Relaxed structures: I41/a BaMoO4(001) on P4mm PbTiO3(100)

1 cell of BaMoO4(001) on 2 of PbTiO3(100), with [010] along [011]; the film is strained by +4.6% and −1.4% in the plane and −2.1% along its normal. The learned potential PET-MAD placed the film on the substrate, for up to three pairs of terminations. DFT then relaxed up to 6 Å on each side of the interface, with the rest of the substrate held and the rest of the film rigid, and the same atoms of each slab alone.

The interface (6 Ba, 6 Mo, 54 O, 10 Pb and 10 Ti atoms), relaxed in r2SCAN+rVV10:
86
Lattice="3.8953 4.1329 0 -3.8953 4.1329 0 0 0 50.4" pbc="T T F"
O -1.95 2.581 6.819
O 1.945 2.581 6.819
Pb 0.01 3.959 6.831
Pb 0.01 8.092 6.831
Ti -1.944 2.214 8.667
Ti 1.952 2.214 8.667
O -0.002 2.579 8.699
O -1.954 4.572 8.68
O 1.941 4.572 8.68
O -0.002 6.712 8.699
O -1.951 2.558 10.671
O 1.944 2.558 10.671
Pb 0.008 4.118 10.695
Pb 0.008 8.251 10.695
Ti -1.948 2.231 12.605
Ti 1.948 2.231 12.605
O 0 2.542 12.605
O -1.948 4.576 12.605
O 1.948 4.576 12.605
O 0 6.676 12.605
Pb 0 0.016 14.552
O -1.948 2.542 14.552
O 1.948 2.542 14.552
Pb 0 4.149 14.552
Ti -1.948 2.231 16.5
Ti 1.948 2.231 16.5
O 0 2.542 16.5
O -1.948 4.576 16.5
O 1.948 4.576 16.5
O 0 6.676 16.5
Pb 0 0.016 18.448
O -1.948 2.542 18.448
O 1.948 2.542 18.448
Pb 0 4.149 18.448
O 0.002 6.668 20.315
Ti -1.959 2.212 20.374
Ti 1.969 2.233 20.376
O -1.946 4.589 20.426
O 1.947 4.575 20.357
O -0.004 2.532 20.46
O -2.106 2.446 22.349
O 2.092 2.562 22.338
Pb 0.023 0.09 22.424
Pb 0.006 4.18 22.401
O 0.01 2.439 24.016
O -1.937 4.572 24.12
Ti -1.936 2.205 24.205
Ti 1.938 2.196 24.173
O 1.963 4.587 24.372
O -0.002 6.632 24.557
O -1.455 2.847 26.236
O 1.428 2.335 26.284
Ba -0.057 7.342 27.059
Mo 0.018 2.866 27.229
O 0.387 4.447 27.933
O -0.254 1.565 28.394
O -2.321 3.64 29.23
O -1.547 6.513 29.299
Mo -2.022 5.075 30.233
Ba 1.834 5.064 30.243
O 0.449 1.285 31.244
O -0.622 4.663 31.245
O 2.396 3.354 32.316
O 1.326 6.728 32.318
Ba -0.087 2.974 33.332
Mo -0.088 7.104 33.324
O -3.608 4.41 34.298
O -0.464 5.663 34.297
O -1.66 2.346 35.445
O 1.487 3.598 35.447
Ba -2.035 5.04 36.413
Mo 1.861 5.039 36.42
O 3.274 4.663 37.428
O 0.449 5.418 37.428
O 1.326 2.595 38.501
O -1.499 3.354 38.499
Mo -0.088 2.973 39.504
Ba -0.088 7.11 39.522
O -0.481 1.532 40.468
O 0.308 4.414 40.465
O 2.213 2.412 41.645
O -2.386 3.537 41.642
Mo -2.038 5.041 42.563
Ba 1.856 5.045 42.583
O 0.444 1.207 43.556
O -0.627 4.741 43.56

The strained slab of I41/a BaMoO4(001) alone (6 Ba, 6 Mo and 24 O atoms), relaxed in r2SCAN+rVV10:
36
Lattice="3.8953 4.1329 0 -3.8953 4.1329 0 0 0 30.72" pbc="T T F"
O 1.349 2.602 6.672
O -1.478 3.194 6.679
Mo -0.062 2.897 7.671
Ba -0.065 7.03 7.651
O -0.406 1.393 8.593
O 0.293 4.4 8.589
O -2.398 3.519 9.767
O -1.612 6.406 9.77
Mo -2.006 4.962 10.729
Ba 1.889 4.967 10.711
O 0.478 1.207 11.732
O -0.593 4.586 11.733
O 2.425 3.277 12.804
O 1.355 6.651 12.806
Ba -0.058 2.897 13.82
Mo -0.059 7.027 13.812
O -3.579 4.333 14.786
O -0.436 5.586 14.785
O -1.631 2.269 15.934
O 1.516 3.52 15.935
Ba -2.006 4.963 16.901
Mo 1.89 4.962 16.908
O 3.303 4.586 17.916
O 0.478 5.34 17.916
O 1.355 2.518 18.989
O -1.47 3.277 18.988
Mo -0.059 2.896 19.992
Ba -0.059 7.033 20.011
O -0.453 1.454 20.956
O 0.337 4.337 20.954
O -2.357 3.459 22.131
O -1.654 6.467 22.133
Mo -2.009 4.963 23.051
Ba 1.885 4.968 23.071
O 0.473 1.129 24.044
O -0.598 4.663 24.048

The interface (6 Ba, 6 Mo, 54 O, 10 Pb and 10 Ti atoms), relaxed in r2SCAN+rVV10:
86
Lattice="3.8953 4.1329 0 -3.8953 4.1329 0 0 0 50.4" pbc="T T F"
O 0.003 2.51 6.61
O 0.003 6.643 6.61
O -1.947 4.601 6.721
O 1.948 4.601 6.721
Ti -1.95 2.236 6.799
Ti 1.945 2.236 6.799
Pb 0 0.076 8.464
Pb 0 4.209 8.464
O -1.948 2.512 8.609
O 1.948 2.512 8.609
Ti -1.954 2.227 10.594
Ti 1.941 2.227 10.594
O 0.001 2.549 10.571
O -1.949 4.594 10.574
O 1.946 4.594 10.574
O 0.001 6.682 10.571
Pb 0 0.016 12.508
O -1.948 2.542 12.508
O 1.948 2.542 12.508
Pb 0 4.149 12.508
Ti -1.948 2.231 14.455
Ti 1.948 2.231 14.455
O 0 2.542 14.455
O -1.948 4.576 14.455
O 1.948 4.576 14.455
O 0 6.676 14.455
Pb 0 0.016 16.403
O -1.948 2.542 16.403
O 1.948 2.542 16.403
Pb 0 4.149 16.403
Ti -1.948 2.231 18.351
Ti 1.948 2.231 18.351
O 0 2.542 18.351
O -1.948 4.576 18.351
O 1.948 4.576 18.351
O 0 6.676 18.351
O -1.947 2.554 20.284
O 1.945 2.552 20.294
Pb 0.004 4.124 20.277
Pb 3.893 4.134 20.252
O -0.01 6.782 22.221
Ti -1.971 2.193 22.26
Ti 1.972 2.239 22.307
O 0.01 2.482 22.288
O 1.832 4.541 22.289
O -1.824 4.601 22.267
O -1.991 2.614 24.056
Pb -0.048 3.942 24.107
O 1.997 2.551 24.246
Pb 0.03 8.147 24.151
O -0.548 2.183 26.433
O 0.541 7.02 26.494
Ba 1.962 2.325 27.244
Mo -1.951 2.425 27.461
O 1.553 5 28.245
O -1.579 3.868 28.441
O 0.393 1.734 29.43
O -0.364 7.128 29.457
Mo 0.052 0.298 30.42
Ba 0.064 4.44 30.437
O -2.427 4.066 31.431
O 2.539 4.82 31.43
O 0.591 2.756 32.502
O -0.479 6.13 32.504
Ba -1.892 2.376 33.518
Mo 2.002 2.373 33.51
O 2.378 3.812 34.484
O -2.269 5.065 34.483
O -0.318 3 35.633
O 0.431 5.881 35.631
Ba 0.055 0.309 36.599
Mo 0.056 4.441 36.606
O 1.469 4.066 37.614
O -1.356 4.82 37.614
O -0.479 1.997 38.687
O 0.591 6.889 38.685
Mo -1.893 2.375 39.69
Ba 2.003 2.379 39.708
O -1.497 3.816 40.651
O 1.609 5.067 40.654
O 0.408 1.814 41.831
O -0.296 7.072 41.828
Mo 0.053 0.31 42.749
Ba 0.051 4.447 42.769
O -2.432 4.143 43.746
O 2.534 4.742 43.742
